Relaxed surfaces of Ca2TbRuO6 (P21/c)

Miller indices refer to the conventional cell with roughly a = 5.5 Å, b = 5.8 Å, c = 9.7 Å, beta = 124.6°. A slab's termination, or an adsorbate's site, needn't be the most stable one. Unless it was free, the lattice is the bulk crystal's, which may come from another functional.

A (001) slab (8 Ca, 24 O, 4 Ru and 4 Tb atoms), relaxed in r2SCAN with the first 15 atoms held:
40
Lattice="5.5491 0 0 0 5.7824 0 0 0 30.0237" pbc="T T F"
O 5.026 0.264 11.998
O 1.09 4.153 13.329
O 1.687 1.063 13.401
Ru 0.112 0 13.838
Tb 2.887 2.891 13.838
O 4.684 1.629 14.346
O 4.087 4.719 14.274
O 0.748 5.518 15.677
Ca 3.001 0.332 15.822
Ca 0.036 3.223 15.847
O 2.289 2.627 15.991
O 3.902 4.521 17.322
O 4.499 1.828 17.395
Tb 0.15 0 17.831
Ru 2.924 2.891 17.831
O 0.666 5.462 7.751
O 2.349 2.613 7.973
Ca 2.721 0.363 8.06
Ca 0.22 3.292 8.068
O 3.809 4.539 9.332
O 4.495 1.875 9.39
Tb 0.049 0.015 9.82
Ru 2.881 2.89 9.798
O 1.239 3.883 10.216
O 1.941 1.188 10.258
O 3.469 3.146 11.679
Ca 0.177 2.558 11.838
Ca 2.775 5.442 11.861
O 1.948 1.265 18.324
O 1.354 3.964 18.29
O 3.526 3.12 19.735
O 5.042 0.289 19.913
Ca 0.293 2.627 19.917
Ca 2.787 5.45 19.922
O 1.668 1.168 21.316
O 1.257 4.263 21.345
Ru 0.071 0.031 21.654
Tb 3.003 2.842 21.859
O 4.188 4.727 22.116
O 4.774 1.609 22.221

A (11-3) slab (16 Ca, 48 O, 8 Ru and 8 Tb atoms), relaxed in r2SCAN:
80
Lattice="8.0142 0 0 0.2781 11.3483 0 0 0 26.2146" pbc="T T F"
O 7.973 3.466 7.942
O 3.596 7.035 7.863
O 0.425 9.226 7.976
O 3.876 1.82 8.161
O 5.882 0.167 8.338
Ca 6.071 2.596 8.707
Tb 8.143 5.391 8.756
Tb 8.28 11.132 8.821
Ca 1.878 2.67 8.876
O 6.054 6.232 8.866
Ru 4.112 0.169 8.983
Ru 4.138 5.762 9.015
Ca 6.576 8.487 9.025
Ca 2.31 8.595 8.964
O 2.36 4.968 9.076
O 2.156 0.075 9.257
O 4.496 9.579 9.505
O 4.849 4.107 9.968
O 0.664 7.333 10.131
O 7.645 1.679 10.238
O 3.895 6.625 10.636
O 7.668 10.002 10.573
O 4.457 0.806 10.694
O 7.955 4.489 10.759
O 2.034 2.695 11.164
Ca 1.983 5.483 11.513
Ca 6.022 5.573 11.531
O 2.151 9.204 11.544
Tb 4.323 8.656 11.587
Ru 0.164 2.772 11.745
Tb 4.201 2.882 11.7
O 6.456 7.883 11.665
Ru 0.318 8.487 11.66
Ca 2.29 0.208 11.774
Ca 6.375 0.181 11.998
O 6.329 2.811 12.355
O 0.42 1.11 12.753
O 0.903 7.059 12.84
O 3.788 4.672 12.908
O 4.83 10.298 12.947
O 0.713 3.861 13.307
O 7.965 9.583 13.267
O 3.599 1.474 13.375
O 4.081 7.422 13.462
O 6.187 5.722 13.86
Ca 6.141 8.351 14.217
Ca 2.212 8.324 14.44
O 6.06 0.65 14.549
Tb 0.301 5.65 14.515
Ru 4.338 5.76 14.47
Ru 4.184 0.045 14.555
Tb 0.457 11.225 14.628
Ca 2.519 3.049 14.701
Ca 6.494 2.959 14.683
O 2.629 10.677 14.67
O 2.468 5.837 15.051
O 4.562 4.043 15.456
O 8.059 7.726 15.521
O 0.607 1.907 15.579
O 5.126 9.878 15.642
O 4.871 6.853 15.976
O 3.837 1.2 16.083
O 7.668 4.426 16.247
O 0.284 10.302 16.71
O 2.346 8.458 16.958
O 2.142 3.564 17.139
Ca 5.94 0.045 17.189
Ru 0.364 2.77 17.2
Ru 0.39 8.363 17.231
O 6.462 2.3 17.349
Ca 2.623 5.862 17.338
Ca 2.47 11.286 17.25
Tb 4.514 8.749 17.393
Tb 4.373 3.141 17.459
Ca 6.445 5.937 17.508
O 6.634 8.365 17.876
O 0.626 6.712 18.053
O 4.355 10.655 18.239
O 4.543 5.067 18.273
O 0.905 1.497 18.352

A (11-1) slab (12 Ca, 36 O, 6 Ru and 6 Tb atoms), relaxed in r2SCAN with the first 20 atoms held:
60
Lattice="7.9877 0 0 0.052 8.014 0 0 0 26.3169" pbc="T T F"
O 6.22 7.612 11.694
O 3.546 5.698 11.904
O 0.5 5.989 11.92
O 2.2 3.223 12.06
Tb 0.052 3.842 12.323
Ru 4.046 3.842 12.323
Ru 0.078 7.849 12.323
Tb 4.072 7.849 12.323
O 5.892 4.461 12.586
O 7.592 1.695 12.726
O 4.546 1.986 12.742
O 1.872 0.072 12.952
Ca 2.086 5.937 14.026
Ca 2.038 2.061 14.163
O 3.624 4.168 14.198
O 7.566 7.353 14.16
Ca 6.054 1.45 14.486
O 0.578 4.172 14.49
O 4.519 7.358 14.452
Ca 6.057 5.589 14.623
O 6.276 3.929 7.774
O 3.662 1.801 8.02
O 0.391 2.159 8.047
O 2.204 7.569 8.104
Tb 4.124 3.953 8.28
Tb 8.015 8.011 8.304
Ru 3.943 0.011 8.509
Ru 7.988 3.942 8.473
O 5.836 0.307 8.688
O 1.944 4.161 8.838
O 7.846 5.859 8.856
O 4.286 6.113 8.876
Ca 2.016 2.099 9.939
Ca 2.026 6.119 10.043
O 7.507 3.496 10.211
O 3.568 0.411 10.273
O 0.458 0.358 10.431
O 4.488 3.521 10.394
Ca 6.047 5.698 10.387
Ca 6.009 1.695 10.578
O 6.183 3.417 15.795
O 3.549 1.561 15.933
O 0.557 1.821 15.97
O 2.279 7.091 16.046
Ru 4.115 7.729 16.336
Ru 0.08 3.671 16.363
Tb 3.972 3.721 16.367
Tb 0.105 7.665 16.368
O 5.917 0.3 16.553
O 7.576 5.527 16.688
O 4.567 5.868 16.828
O 1.88 4.005 17.079
Ca 1.956 1.703 17.994
Ca 2.292 6.201 18.115
O 3.732 0.084 18.211
O 7.556 3.165 18.172
Ca 5.825 1.615 18.345
Ca 6.127 4.971 18.298
O 0.771 7.864 18.433
O 4.564 3.385 18.473

A (010) slab (8 Ca, 24 O, 4 Ru and 4 Tb atoms), relaxed in r2SCAN:
40
Lattice="5.5491 0 0 -0.0748 7.9874 0 0 0 26.5771" pbc="T T F"
O 4.849 3.921 8.056
O 4.435 0.22 8.152
O 2.229 1.794 8.65
Tb 2.9 3.901 8.829
Ca 5.368 6.004 8.806
Ru 2.875 0.062 9.109
Ca 0.012 2.048 9.149
O 3.086 6.109 9.135
O 1.022 7.629 9.92
O 1.005 4.48 10.267
O 3.883 3.551 10.75
O 3.582 0.365 10.792
O 0.573 2.143 11.545
Ca 2.587 5.899 11.504
Tb 0.041 0.016 11.837
Ru 5.51 3.981 11.801
O 4.872 5.831 12.018
Ca 2.821 2.067 12.24
O 1.501 4.388 12.934
O 1.665 7.449 13.138
O 4.476 3.457 13.44
O 4.313 0.395 13.645
Ca 0.009 6.059 14.338
O 2.134 1.838 14.56
Tb 2.778 4.01 14.742
Ru 2.698 7.975 14.778
O 3.311 6.136 15.035
Ca 5.398 1.908 15.073
O 0.769 4.358 15.787
O 1.071 7.544 15.828
O 3.817 0.487 16.311
O 3.834 3.634 16.66
O 0.349 2.115 17.443
Ca 2.749 6.041 17.431
Ru 0.063 4.055 17.47
Tb 0.088 7.895 17.749
Ca 2.631 2.01 17.773
O 4.966 5.787 17.929
O 1.624 4.213 18.427
O 2.036 7.915 18.523

A (10-1) slab (8 Ca, 24 O, 4 Ru and 4 Tb atoms), relaxed in r2SCAN:
40
Lattice="5.7824 0 0 0 7.9877 0 0 0 26.0948" pbc="T T F"
O 0.604 3.869 7.966
O 1.178 0.054 8.157
O 3.157 6.149 8.303
Ca 5.564 5.9 8.66
Ca 5.556 1.927 8.802
Tb 2.539 4.024 8.762
Ru 2.814 7.907 8.988
O 3.118 1.873 9.083
O 4.676 7.755 9.764
O 4.556 4.422 10.194
O 1.596 4.624 10.61
O 2.153 7.77 10.722
O 0.345 2.203 10.991
Tb 0.039 0.043 11.63
Ru 0.015 4.038 11.624
Ca 3.251 5.899 11.622
Ca 2.663 2.006 11.76
O 5.55 5.893 12.259
O 4.251 3.499 12.708
O 4.107 0.512 12.952
O 1.216 3.598 13.151
O 1.359 0.611 13.395
O 2.659 6.205 13.844
Ca 5.554 2.104 14.343
Ru 2.906 0.071 14.479
Tb 2.93 4.067 14.473
Ca 0.36 6.199 14.481
O 3.236 1.907 15.111
O 5.045 4.328 15.38
O 4.487 7.475 15.493
O 1.665 7.676 15.909
O 1.784 4.343 16.339
O 0.227 2.237 17.019
Ru 5.705 4.191 17.114
Tb 5.43 0.087 17.341
Ca 2.665 2.183 17.3
Ca 2.673 6.198 17.444
O 0.266 5.948 17.8
O 4.069 4.056 17.946
O 3.495 0.241 18.137

A (111) slab (16 Ca, 48 O, 8 Ru and 8 Tb atoms), relaxed in r2SCAN:
80
Lattice="8.0142 0 0 -0.3817 11.2719 0 0 0 26.5785" pbc="T T F"
O 4.17 0.595 8.132
O 3.802 6.254 8.146
O 7.778 4.42 8.241
O 0.027 10.142 8.162
O 6.14 8.229 8.425
Tb 4.131 2.533 8.903
Ca 1.823 5.578 8.906
Ca 5.956 5.786 8.889
Tb 3.979 8.203 8.912
Ca 5.92 11.212 9.031
O 6.338 2.264 9.116
O 2.028 3.289 9.142
Ru -0.151 8.599 9.131
Ru 0.115 2.901 9.24
Ca 2.043 10.985 9.243
O 1.816 8.553 9.424
O 0.634 1.11 9.904
O -0.175 6.735 9.905
O 4.193 10.162 10.26
O 4.762 4.434 10.389
O 7.256 9.493 10.635
O 4.406 7.248 10.836
O 3.841 1.579 10.872
O -0.091 3.562 10.965
O 2.278 5.468 11.211
Ca 2.137 2.985 11.69
Tb 0.302 0.056 11.828
Ca 5.816 2.845 11.776
Ru 4.133 5.573 11.836
O 2.036 10.62 11.78
O 6.139 0.518 11.923
Tb 0.135 5.682 11.852
Ca 2.376 8.323 11.903
Ru 3.903 11.17 11.866
Ca 6.111 8.225 12.181
O 5.983 5.736 12.481
O 3.85 3.953 12.894
O 4.367 9.585 12.909
O 0.367 7.562 12.965
O 0.88 1.682 13.239
O 3.467 6.709 13.34
O 3.98 0.828 13.613
O 0.496 4.438 13.684
O 7.612 10.077 13.67
O 6.378 2.655 14.098
Ca 6.25 0.165 14.398
Ca 1.97 0.067 14.675
Tb 4.212 2.708 14.726
Ru 0.213 2.818 14.742
O 6.222 7.872 14.656
Ru 0.062 8.492 14.712
Ca 6.545 5.546 14.802
Tb 4.044 8.335 14.75
O 1.929 9.042 14.799
Ca 2.209 5.406 14.889
O 2.068 2.922 15.368
O 4.437 4.829 15.614
O 7.955 1.143 15.742
O 0.506 6.811 15.706
O 4.723 10.169 15.943
O 7.598 3.957 16.189
O -0.228 9.501 16.318
O 4.521 1.656 16.673
O 3.713 7.281 16.675
O 2.149 11.109 17.154
Ru 4.231 5.489 17.338
Ca 1.922 8.677 17.335
O 2.319 5.102 17.437
Ru 4.116 11.064 17.447
O 6.023 6.127 17.462
Ca 6.059 8.45 17.548
Tb 0.367 0.187 17.667
Ca 6.405 2.605 17.689
Ca 2.523 2.813 17.673
Tb 0.215 5.858 17.676
O 6.221 0.161 18.153
O 4.583 3.97 18.337
O 0.544 2.136 18.432
O 0.176 7.795 18.447
O 3.937 9.521 18.416
